Relaxed structures from a DFT study of Ge on Ni's site at the 1/2⟨110⟩ edge dislocation in Ni (Fm-3m)

They can include metastable forms and reference structures, such as a clean host or a free molecule. Learned potentials proposed many of the starting structures, and made any amorphous part.

The defect in the dipole's cell (GeNi743, net moment 475.9 μB), relaxed in RPBE with the first 500 atoms held:
744
Lattice="39.1815 0 0 0.065 24.6281 2.177 0 0 8.7077" pbc="T T T"
Ni 5.108 1.244 0.644
Ni 7.734 1.296 0.631
Ni 10.379 1.299 0.629
Ni 13.014 1.258 0.639
Ni 31.193 6.863 0.636
Ni 33.701 6.915 0.635
Ni 36.202 7.001 0.634
Ni 38.684 7.111 0.64
Ni 26.06 0.731 0.725
Ni 28.665 0.705 0.728
Ni 31.269 0.728 0.726
Ni 23.46 0.802 0.715
Ni 33.866 0.796 0.716
Ni 20.858 0.911 0.698
Ni 36.464 0.9 0.699
Ni 18.248 1.038 0.679
Ni 39.068 1.021 0.682
Ni 2.495 1.144 0.663
Ni 15.633 1.165 0.658
Ni 1.95 7.242 0.672
Ni 16.267 7.271 0.694
Ni 4.35 7.377 0.751
Ni 13.881 7.39 0.792
Ni 6.726 7.414 0.866
Ni 9.112 7.386 0.933
Ni 11.504 7.396 0.901
Ni 17.029 3.124 1.344
Ni 3.725 3.226 1.322
Ni 14.4 3.247 1.309
Ni 6.372 3.305 1.284
Ni 9.052 3.316 1.261
Ni 11.738 3.307 1.273
Ni 24.807 2.797 1.403
Ni 27.382 2.752 1.409
Ni 29.956 2.751 1.409
Ni 32.53 2.794 1.404
Ni 22.227 2.881 1.39
Ni 35.106 2.874 1.392
Ni 19.637 2.994 1.37
Ni 37.691 2.981 1.375
Ni 1.107 3.103 1.352
Ni 32.411 8.943 1.363
Ni 34.887 9.013 1.372
Ni 37.35 9.117 1.386
Ni 0.614 9.246 1.412
Ni 34.765 15.207 1.408
Ni 3.046 9.382 1.454
Ni 15.171 9.404 1.471
Ni 5.475 9.473 1.51
Ni 12.743 9.474 1.529
Ni 37.196 15.342 1.452
Ni 0.458 15.472 1.48
Ni 2.919 15.581 1.495
Ni 5.393 15.655 1.505
Ni 7.874 15.692 1.512
Ni 10.355 15.694 1.513
Ni 12.835 15.663 1.506
Ni 7.901 9.487 1.557
Ni 10.321 9.48 1.565
Ni 7.706 5.32 1.839
Ni 10.4 5.315 1.826
Ni 4.979 5.29 1.928
Ni 13.115 5.297 1.888
Ni 18.449 5.08 2.047
Ni 2.304 5.186 2.016
Ni 15.824 5.208 1.991
Ni 26.131 4.813 2.101
Ni 28.675 4.793 2.104
Ni 31.219 4.811 2.102
Ni 23.583 4.872 2.093
Ni 33.765 4.868 2.095
Ni 21.026 4.964 2.076
Ni 36.318 4.956 2.081
Ni 38.884 5.065 2.058
Ni 33.618 11.035 2.101
Ni 36.073 11.129 2.122
Ni 38.519 11.255 2.146
Ni 6.521 23.87 2.143
Ni 9.123 23.899 2.14
Ni 11.729 23.88 2.143
Ni 1.777 11.389 2.175
Ni 4.22 11.498 2.208
Ni 13.998 11.509 2.219
Ni 6.668 11.551 2.242
Ni 35.863 17.345 2.189
Ni 38.304 17.478 2.225
Ni 1.602 17.592 2.234
Ni 4.101 17.68 2.233
Ni 6.608 17.737 2.232
Ni 11.627 17.743 2.233
Ni 9.118 17.758 2.233
Ni 30.05 23.306 2.238
Ni 32.679 23.351 2.227
Ni 35.293 23.446 2.207
Ni 37.903 23.568 2.189
Ni 1.325 23.69 2.171
Ni 16.931 23.709 2.169
Ni 3.924 23.797 2.155
Ni 14.329 23.814 2.152
Ni 9.111 11.559 2.261
Ni 11.552 11.55 2.251
Ni 1.19 1.083 2.85
Ni 16.941 1.103 2.846
Ni 3.801 1.199 2.83
Ni 14.324 1.217 2.825
Ni 6.419 1.277 2.813
Ni 9.055 1.302 2.806
Ni 11.7 1.285 2.81
Ni 29.938 6.85 2.813
Ni 32.447 6.885 2.813
Ni 34.953 6.954 2.812
Ni 37.446 7.053 2.812
Ni 0.732 7.174 2.829
Ni 17.476 7.196 2.843
Ni 34.812 13.142 2.85
Ni 27.362 0.712 2.904
Ni 29.968 0.711 2.905
Ni 24.76 0.761 2.898
Ni 32.568 0.757 2.899
Ni 35.164 0.845 2.885
Ni 22.16 0.853 2.884
Ni 19.554 0.973 2.865
Ni 37.765 0.959 2.868
Ni 3.156 7.313 2.882
Ni 15.07 7.342 2.914
Ni 37.253 13.266 2.881
Ni 0.512 13.399 2.909
Ni 2.961 13.516 2.931
Ni 5.305 19.762 2.947
Ni 7.85 19.805 2.942
Ni 10.393 19.809 2.942
Ni 12.938 19.773 2.947
Ni 5.539 7.412 2.986
Ni 12.693 7.405 3.028
Ni 5.42 13.593 2.951
Ni 7.882 13.627 2.967
Ni 10.342 13.628 2.97
Ni 12.802 13.6 2.956
Ni 36.792 19.465 3.01
Ni 0.195 19.583 2.977
Ni 2.755 19.685 2.958
Ni 7.917 7.398 3.088
Ni 10.31 7.385 3.107
Ni 34.149 19.347 3.078
Ni 7.709 3.316 3.446
Ni 10.396 3.313 3.439
Ni 38.988 3.041 3.541
Ni 18.335 3.058 3.535
Ni 2.413 3.166 3.515
Ni 15.718 3.189 3.505
Ni 5.044 3.275 3.48
Ni 13.074 3.287 3.467
Ni 33.65 8.973 3.544
Ni 28.669 2.746 3.586
Ni 23.518 2.835 3.574
Ni 26.095 2.769 3.584
Ni 31.243 2.767 3.585
Ni 33.817 2.83 3.576
Ni 20.934 2.935 3.558
Ni 36.397 2.925 3.561
Ni 36.121 9.061 3.555
Ni 38.576 9.179 3.574
Ni 1.832 9.315 3.608
Ni 35.98 15.273 3.609
Ni 38.416 15.409 3.645
Ni 3.975 21.765 3.647
Ni 6.55 21.832 3.638
Ni 11.697 21.841 3.638
Ni 14.274 21.78 3.647
Ni 9.123 21.859 3.636
Ni 4.26 9.437 3.658
Ni 13.957 9.45 3.677
Ni 6.689 9.487 3.714
Ni 9.111 9.482 3.743
Ni 11.531 9.481 3.729
Ni 1.686 15.53 3.666
Ni 4.155 15.623 3.677
Ni 6.633 15.678 3.686
Ni 9.115 15.697 3.69
Ni 11.595 15.683 3.687
Ni 32.739 21.32 3.747
Ni 35.373 21.423 3.711
Ni 37.983 21.548 3.684
Ni 1.394 21.666 3.663
Ni 9.055 5.318 4.001
Ni 11.751 5.312 4.023
Ni 6.346 5.315 4.052
Ni 14.48 5.262 4.12
Ni 19.742 5.019 4.241
Ni 37.598 5.008 4.248
Ni 0.997 5.125 4.218
Ni 17.145 5.144 4.201
Ni 3.63 5.245 4.156
Ni 24.858 4.838 4.275
Ni 27.404 4.798 4.28
Ni 29.947 4.797 4.28
Ni 32.491 4.835 4.277
Ni 22.306 4.915 4.263
Ni 35.04 4.909 4.266
Ni 34.847 11.077 4.288
Ni 37.297 11.19 4.31
Ni 0.557 11.322 4.337
Ni 34.66 17.274 4.329
Ni 2.625 23.747 4.339
Ni 5.222 23.839 4.325
Ni 15.63 23.765 4.337
Ni 7.821 23.89 4.318
Ni 10.426 23.895 4.318
Ni 13.029 23.852 4.323
Ni 2.998 11.449 4.368
Ni 5.444 11.532 4.402
Ni 12.774 11.536 4.413
Ni 7.89 11.559 4.431
Ni 10.331 11.557 4.436
Ni 37.078 17.414 4.389
Ni 0.359 17.538 4.409
Ni 2.849 17.64 4.411
Ni 5.354 17.713 4.409
Ni 12.881 17.723 4.41
Ni 7.863 17.752 4.409
Ni 10.373 17.755 4.41
Ni 31.367 23.322 4.411
Ni 33.986 23.393 4.394
Ni 36.598 23.506 4.375
Ni 18.234 23.647 4.355
Ni 39.206 23.63 4.357
Ni 18.248 1.038 5.032
Ni 39.068 1.021 5.036
Ni 2.495 1.144 5.017
Ni 5.109 1.244 4.998
Ni 15.633 1.165 5.012
Ni 7.734 1.296 4.985
Ni 10.379 1.299 4.983
Ni 13.014 1.258 4.993
Ni 31.193 6.863 4.99
Ni 33.701 6.915 4.989
Ni 36.202 7.001 4.988
Ni 38.684 7.111 4.994
Ni 1.95 7.242 5.026
Ni 16.267 7.271 5.048
Ni 36.033 13.2 5.043
Ni 26.06 0.731 5.079
Ni 28.665 0.706 5.082
Ni 31.269 0.728 5.08
Ni 23.46 0.802 5.069
Ni 33.866 0.796 5.069
Ni 20.858 0.911 5.052
Ni 36.464 0.9 5.053
Ni 4.35 7.376 5.105
Ni 13.881 7.39 5.146
Ni 38.473 13.333 5.073
Ni 1.735 13.461 5.097
Ni 4.189 13.56 5.118
Ni 6.651 13.615 5.137
Ni 9.112 13.63 5.148
Ni 11.572 13.618 5.142
Ni 1.477 19.636 5.143
Ni 4.031 19.727 5.128
Ni 14.212 19.741 5.128
Ni 6.578 19.788 5.12
Ni 9.122 19.812 5.119
Ni 11.665 19.796 5.121
Ni 6.726 7.414 5.22
Ni 35.48 19.403 5.214
Ni 38.089 19.525 5.168
Ni 9.112 7.386 5.287
Ni 11.504 7.395 5.255
Ni 6.372 3.305 5.638
Ni 9.051 3.316 5.615
Ni 11.738 3.307 5.626
Ni 22.227 2.881 5.744
Ni 35.106 2.874 5.746
Ni 19.637 2.994 5.724
Ni 37.691 2.981 5.728
Ni 1.107 3.103 5.706
Ni 17.029 3.124 5.698
Ni 3.725 3.226 5.675
Ni 14.4 3.247 5.663
Ni 32.411 8.943 5.716
Ni 34.887 9.013 5.726
Ni 37.35 9.117 5.739
Ni 24.807 2.797 5.757
Ni 27.382 2.752 5.762
Ni 29.956 2.751 5.763
Ni 32.53 2.794 5.758
Ni 0.614 9.246 5.765
Ni 3.046 9.382 5.808
Ni 15.171 9.404 5.825
Ni 34.765 15.207 5.761
Ni 37.196 15.342 5.806
Ni 0.458 15.472 5.834
Ni 2.919 15.581 5.849
Ni 0.1 21.609 5.85
Ni 2.686 21.719 5.832
Ni 15.564 21.736 5.831
Ni 5.263 21.803 5.819
Ni 12.985 21.815 5.818
Ni 7.837 21.851 5.813
Ni 10.41 21.855 5.814
Ni 5.475 9.473 5.864
Ni 7.901 9.487 5.911
Ni 10.321 9.48 5.919
Ni 12.743 9.474 5.883
Ni 5.393 15.655 5.858
Ni 7.874 15.692 5.866
Ni 10.355 15.694 5.867
Ni 12.835 15.663 5.86
Ni 34.06 21.365 5.905
Ni 36.681 21.485 5.874
Ni 7.706 5.32 6.193
Ni 10.4 5.315 6.18
Ni 13.115 5.297 6.241
Ni 15.824 5.208 6.345
Ni 4.98 5.29 6.282
Ni 23.583 4.872 6.447
Ni 33.765 4.868 6.449
Ni 21.026 4.964 6.43
Ni 36.318 4.956 6.435
Ni 18.449 5.08 6.401
Ni 38.884 5.065 6.412
Ni 2.304 5.186 6.37
Ni 26.131 4.813 6.455
Ni 28.675 4.793 6.458
Ni 31.219 4.811 6.456
Ni 33.618 11.035 6.455
Ni 36.073 11.129 6.476
Ni 38.519 11.255 6.5
Ni 1.777 11.389 6.529
Ni 35.863 17.345 6.543
Ni 37.903 23.568 6.542
Ni 1.325 23.69 6.525
Ni 16.931 23.709 6.523
Ni 3.924 23.797 6.508
Ni 14.329 23.814 6.506
Ni 6.521 23.87 6.497
Ni 9.123 23.899 6.494
Ni 11.729 23.88 6.496
Ni 4.22 11.498 6.562
Ni 13.998 11.509 6.572
Ni 6.668 11.551 6.596
Ni 9.111 11.559 6.614
Ni 11.552 11.55 6.605
Ni 38.304 17.478 6.579
Ni 1.602 17.592 6.588
Ni 4.101 17.68 6.587
Ni 6.608 17.737 6.586
Ni 11.627 17.743 6.587
Ni 9.118 17.758 6.587
Ni 30.05 23.306 6.592
Ni 32.679 23.351 6.581
Ni 35.293 23.446 6.561
Ni 35.164 0.845 7.239
Ni 22.16 0.853 7.238
Ni 19.554 0.973 7.219
Ni 37.765 0.959 7.222
Ni 1.19 1.083 7.204
Ni 16.941 1.103 7.2
Ni 3.801 1.199 7.184
Ni 14.324 1.217 7.179
Ni 6.419 1.277 7.167
Ni 9.056 1.302 7.16
Ni 11.699 1.285 7.164
Ni 29.938 6.85 7.167
Ni 32.447 6.885 7.167
Ni 34.953 6.954 7.166
Ni 37.446 7.053 7.167
Ni 0.732 7.174 7.183
Ni 17.476 7.196 7.197
Ni 3.156 7.313 7.236
Ni 34.812 13.142 7.204
Ni 37.253 13.266 7.235
Ni 27.362 0.712 7.258
Ni 29.968 0.711 7.259
Ni 24.76 0.761 7.252
Ni 32.568 0.757 7.253
Ni 15.07 7.342 7.268
Ni 5.539 7.412 7.34
Ni 0.512 13.399 7.263
Ni 2.961 13.516 7.285
Ni 5.42 13.593 7.305
Ni 7.882 13.627 7.321
Ni 10.342 13.628 7.324
Ni 12.802 13.6 7.31
Ni 0.195 19.583 7.331
Ni 2.755 19.685 7.312
Ni 5.305 19.762 7.3
Ni 7.85 19.805 7.296
Ni 10.393 19.809 7.296
Ni 12.938 19.773 7.301
Ni 7.917 7.398 7.442
Ni 12.694 7.405 7.382
Ni 34.149 19.347 7.432
Ni 36.792 19.465 7.364
Ni 10.31 7.385 7.461
Ni 5.044 3.275 7.834
Ni 7.709 3.316 7.8
Ni 10.396 3.314 7.793
Ni 13.074 3.287 7.821
Ni 28.669 2.746 7.94
Ni 23.518 2.835 7.928
Ni 26.095 2.769 7.938
Ni 31.243 2.767 7.939
Ni 33.817 2.83 7.93
Ni 20.934 2.935 7.912
Ni 36.397 2.925 7.915
Ni 38.988 3.041 7.895
Ni 18.335 3.058 7.889
Ni 2.413 3.167 7.869
Ni 15.718 3.19 7.859
Ni 33.65 8.973 7.898
Ni 36.121 9.061 7.909
Ni 38.576 9.179 7.928
Ni 1.832 9.315 7.962
Ni 4.26 9.437 8.012
Ni 13.957 9.45 8.031
Ni 35.98 15.273 7.963
Ni 38.416 15.409 7.999
Ni 1.686 15.53 8.02
Ni 4.155 15.623 8.031
Ni 6.633 15.678 8.04
Ni 9.115 15.697 8.045
Ni 11.595 15.683 8.042
Ni 37.984 21.548 8.038
Ni 1.394 21.666 8.017
Ni 3.975 21.765 8.001
Ni 6.55 21.832 7.992
Ni 11.697 21.841 7.992
Ni 14.274 21.78 8.001
Ni 9.123 21.859 7.99
Ni 6.689 9.487 8.068
Ni 9.111 9.482 8.098
Ni 11.531 9.481 8.083
Ni 32.739 21.32 8.101
Ni 35.373 21.423 8.065
Ni 6.346 5.315 8.406
Ni 9.054 5.318 8.355
Ni 11.751 5.312 8.377
Ni 3.63 5.245 8.51
Ni 14.48 5.262 8.474
Ni 24.858 4.838 8.629
Ni 27.404 4.798 8.634
Ni 29.947 4.797 8.635
Ni 32.491 4.835 8.631
Ni 22.306 4.915 8.617
Ni 35.04 4.909 8.62
Ni 19.742 5.019 8.595
Ni 37.598 5.008 8.602
Ni 0.997 5.125 8.572
Ni 17.145 5.144 8.556
Ni 34.847 11.077 8.642
Ni 37.297 11.19 8.664
Ni 0.557 11.322 8.691
Ni 2.998 11.449 8.722
Ni 34.66 17.274 8.683
Ni 37.078 17.414 8.743
Ni 33.986 23.393 8.749
Ni 36.598 23.506 8.729
Ni 18.234 23.647 8.709
Ni 39.206 23.63 8.711
Ni 2.625 23.747 8.694
Ni 5.222 23.839 8.679
Ni 15.63 23.765 8.691
Ni 7.821 23.89 8.672
Ni 10.426 23.895 8.672
Ni 13.029 23.852 8.677
Ni 5.444 11.532 8.757
Ni 12.774 11.536 8.767
Ni 7.89 11.559 8.785
Ni 10.331 11.557 8.79
Ni 0.359 17.538 8.763
Ni 2.85 17.64 8.765
Ni 5.354 17.713 8.763
Ni 12.881 17.723 8.764
Ni 7.863 17.752 8.763
Ni 10.373 17.755 8.764
Ni 31.367 23.322 8.765
Ni 36.033 13.2 9.397
Ni 38.473 13.333 9.427
Ni 1.735 13.461 9.452
Ni 4.189 13.56 9.472
Ni 6.651 13.615 9.491
Ni 9.112 13.63 9.502
Ni 11.572 13.618 9.496
Ni 38.089 19.525 9.522
Ni 1.477 19.636 9.497
Ni 4.031 19.727 9.482
Ni 14.212 19.741 9.482
Ni 6.578 19.788 9.475
Ni 9.121 19.812 9.473
Ni 11.665 19.796 9.475
Ni 35.48 19.403 9.569
Ni 36.681 21.485 10.228
Ni 0.1 21.609 10.204
Ni 2.686 21.719 10.186
Ni 15.564 21.736 10.185
Ni 5.263 21.803 10.173
Ni 12.985 21.815 10.173
Ni 7.837 21.851 10.168
Ni 10.41 21.855 10.168
Ni 34.06 21.365 10.259
Ni 28.683 6.846 0.636
Ni 23.667 6.918 0.636
Ni 26.174 6.864 0.636
Ni 21.171 7.008 0.637
Ni 18.698 7.127 0.649
Ni 24.97 8.944 1.365
Ni 27.449 8.912 1.357
Ni 29.93 8.911 1.356
Ni 22.497 9.017 1.377
Ni 20.039 9.13 1.393
Ni 17.599 9.268 1.423
Ni 25.07 15.133 1.356
Ni 32.337 15.127 1.351
Ni 22.628 15.217 1.422
Ni 20.205 15.356 1.453
Ni 17.764 15.489 1.48
Ni 15.306 15.595 1.496
Ni 28.704 17.22 1.933
Ni 26.316 17.206 1.978
Ni 31.093 17.195 1.988
Ni 23.775 11.032 2.111
Ni 26.234 10.988 2.084
Ni 28.695 10.975 2.074
Ni 31.156 10.986 2.082
Ni 21.323 11.138 2.127
Ni 23.936 17.231 2.093
Ni 33.468 17.216 2.102
Ni 18.879 11.273 2.151
Ni 16.441 11.41 2.183
Ni 21.54 17.357 2.181
Ni 19.106 17.494 2.224
Ni 16.63 17.608 2.233
Ni 14.133 17.693 2.233
Ni 27.405 23.309 2.238
Ni 24.773 23.357 2.227
Ni 22.153 23.457 2.208
Ni 19.539 23.583 2.188
Ni 24.92 6.887 2.814
Ni 27.428 6.851 2.813
Ni 22.417 6.959 2.813
Ni 19.93 7.065 2.817
Ni 27.479 13.049 2.788
Ni 29.92 13.046 2.788
Ni 25.035 13.072 2.82
Ni 32.365 13.067 2.815
Ni 22.587 13.149 2.856
Ni 20.147 13.279 2.884
Ni 17.708 13.417 2.911
Ni 15.259 13.531 2.934
Ni 20.64 19.479 3.018
Ni 18.05 19.6 2.98
Ni 15.488 19.701 2.958
Ni 23.295 19.359 3.089
Ni 26.025 19.297 3.186
Ni 28.723 19.288 3.22
Ni 31.426 19.288 3.182
Ni 26.21 8.924 3.537
Ni 28.69 8.907 3.531
Ni 31.171 8.922 3.535
Ni 23.733 8.976 3.548
Ni 26.287 15.125 3.497
Ni 28.705 15.124 3.477
Ni 31.124 15.117 3.501
Ni 21.266 9.07 3.56
Ni 18.817 9.197 3.582
Ni 16.385 9.34 3.622
Ni 23.853 15.164 3.552
Ni 33.551 15.156 3.557
Ni 21.418 15.282 3.608
Ni 18.986 15.424 3.645
Ni 16.538 15.547 3.665
Ni 14.071 15.634 3.678
Ni 24.709 21.328 3.75
Ni 22.067 21.432 3.714
Ni 19.452 21.563 3.686
Ni 16.856 21.684 3.663
Ni 27.383 21.293 3.78
Ni 30.07 21.288 3.779
Ni 27.507 17.218 4.121
Ni 29.901 17.211 4.126
Ni 25.124 17.204 4.204
Ni 32.28 17.19 4.22
Ni 25.006 11.008 4.274
Ni 27.467 10.977 4.253
Ni 29.926 10.976 4.253
Ni 32.387 11.005 4.268
Ni 22.546 11.082 4.295
Ni 20.098 11.203 4.314
Ni 17.66 11.343 4.343
Ni 22.742 17.279 4.312
Ni 15.22 11.467 4.377
Ni 20.331 17.425 4.385
Ni 17.872 17.554 4.408
Ni 15.384 17.655 4.411
Ni 26.086 23.327 4.411
Ni 28.728 23.303 4.417
Ni 23.462 23.401 4.394
Ni 20.846 23.518 4.375
Ni 28.683 6.846 4.99
Ni 23.667 6.919 4.99
Ni 26.174 6.864 4.99
Ni 21.17 7.008 4.99
Ni 18.698 7.128 5.003
Ni 28.7 13.046 4.961
Ni 23.811 13.099 5.005
Ni 26.261 13.054 4.976
Ni 31.142 13.051 4.976
Ni 33.589 13.097 5.009
Ni 21.365 13.207 5.045
Ni 18.928 13.349 5.075
Ni 16.485 13.479 5.1
Ni 14.031 13.571 5.122
Ni 16.767 19.654 5.145
Ni 21.963 19.413 5.224
Ni 19.342 19.539 5.173
Ni 24.667 19.327 5.315
Ni 32.793 19.306 5.308
Ni 27.378 19.293 5.391
Ni 30.069 19.285 5.388
Ni 24.97 8.943 5.719
Ni 27.45 8.911 5.71
Ni 29.931 8.91 5.71
Ni 22.497 9.016 5.73
Ni 20.039 9.129 5.746
Ni 25.077 15.137 5.682
Ni 27.495 15.123 5.658
Ni 29.914 15.119 5.66
Ni 32.337 15.127 5.704
Ni 22.636 15.217 5.749
Ni 17.599 9.268 5.777
Ni 20.207 15.352 5.804
Ni 17.765 15.488 5.833
Ni 15.306 15.595 5.849
Ni 26.045 21.308 5.945
Ni 31.409 21.295 5.942
Ni 23.385 21.375 5.907
Ni 20.758 21.496 5.875
Ni 18.153 21.625 5.851
Ni 28.727 21.29 5.961
Ni 26.315 17.213 6.329
Ni 28.705 17.219 6.288
Ni 31.093 17.194 6.342
Ni 26.239 10.981 6.436
Ni 28.697 10.973 6.427
Ni 31.157 10.986 6.436
Ni 23.935 17.249 6.429
Ni 23.775 11.035 6.459
Ni 21.318 11.13 6.478
Ni 18.878 11.272 6.505
Ni 16.441 11.41 6.537
Ni 33.468 17.216 6.456
Ni 21.54 17.358 6.533
Ni 19.539 23.582 6.542
Ni 19.106 17.491 6.578
Ni 16.631 17.608 6.587
Ni 14.133 17.693 6.587
Ni 27.406 23.31 6.593
Ni 24.772 23.358 6.581
Ni 22.154 23.456 6.561
Ni 27.482 13.046 7.14
Ni 29.922 13.044 7.141
Ni 24.92 6.886 7.167
Ni 27.428 6.85 7.167
Ni 22.417 6.959 7.167
Ni 19.93 7.064 7.171
Ni 22.582 13.134 7.203
Ni 25.043 13.054 7.164
Ni 32.366 13.067 7.169
Ni 20.146 13.277 7.237
Ni 17.707 13.416 7.265
Ni 15.259 13.531 7.288
Ni 18.051 19.599 7.333
Ni 15.488 19.701 7.312
Ni 23.301 19.367 7.445
Ni 20.644 19.478 7.372
Ni 26.021 19.302 7.541
Ni 31.426 19.287 7.536
Ni 28.722 19.288 7.574
Ni 26.287 15.121 7.849
Ni 28.707 15.123 7.831
Ni 26.21 8.922 7.891
Ni 28.69 8.907 7.886
Ni 31.171 8.922 7.89
Ni 23.732 8.975 7.901
Ni 21.266 9.067 7.914
Ni 18.817 9.197 7.937
Ni 31.123 15.117 7.855
Ge 23.854 15.164 7.907
Ni 33.55 15.156 7.91
Ni 16.385 9.34 7.976
Ni 21.419 15.284 7.963
Ni 18.986 15.424 7.998
Ni 16.539 15.546 8.019
Ni 14.072 15.634 8.032
Ni 19.453 21.562 8.039
Ni 16.857 21.684 8.017
Ni 24.709 21.331 8.104
Ni 27.384 21.294 8.135
Ni 30.069 21.288 8.133
Ni 22.067 21.436 8.067
Ni 27.51 17.217 8.474
Ni 29.903 17.212 8.48
Ni 25.004 11.003 8.625
Ni 27.465 10.977 8.606
Ni 29.926 10.976 8.607
Ni 32.387 11.005 8.622
Ni 22.547 11.078 8.647
Ni 25.133 17.222 8.565
Ni 32.281 17.19 8.574
Ni 20.1 11.202 8.668
Ni 17.66 11.343 8.697
Ni 15.22 11.467 8.731
Ni 22.739 17.304 8.677
Ni 20.327 17.426 8.74
Ni 23.462 23.402 8.749
Ni 20.845 23.519 8.728
Ni 17.871 17.555 8.762
Ni 15.383 17.655 8.764
Ni 26.086 23.327 8.765
Ni 28.728 23.304 8.771
Ni 26.261 13.049 9.333
Ni 28.7 13.047 9.313
Ni 31.142 13.051 9.33
Ni 23.809 13.084 9.377
Ni 33.589 13.097 9.363
Ni 21.362 13.205 9.403
Ni 18.928 13.35 9.427
Ni 16.485 13.479 9.454
Ni 14.031 13.571 9.476
Ni 19.34 19.541 9.526
Ni 16.767 19.654 9.498
Ni 21.954 19.425 9.582
Ni 24.651 19.323 9.674
Ni 27.376 19.291 9.744
Ni 30.069 19.285 9.742
Ni 32.792 19.306 9.662
Ni 27.494 15.124 10.013
Ni 29.913 15.12 10.015
Ni 20.756 21.499 10.23
Ni 18.152 21.626 10.204
Ni 26.043 21.304 10.298
Ni 28.726 21.289 10.315
Ni 31.408 21.296 10.296
Ni 23.383 21.378 10.263
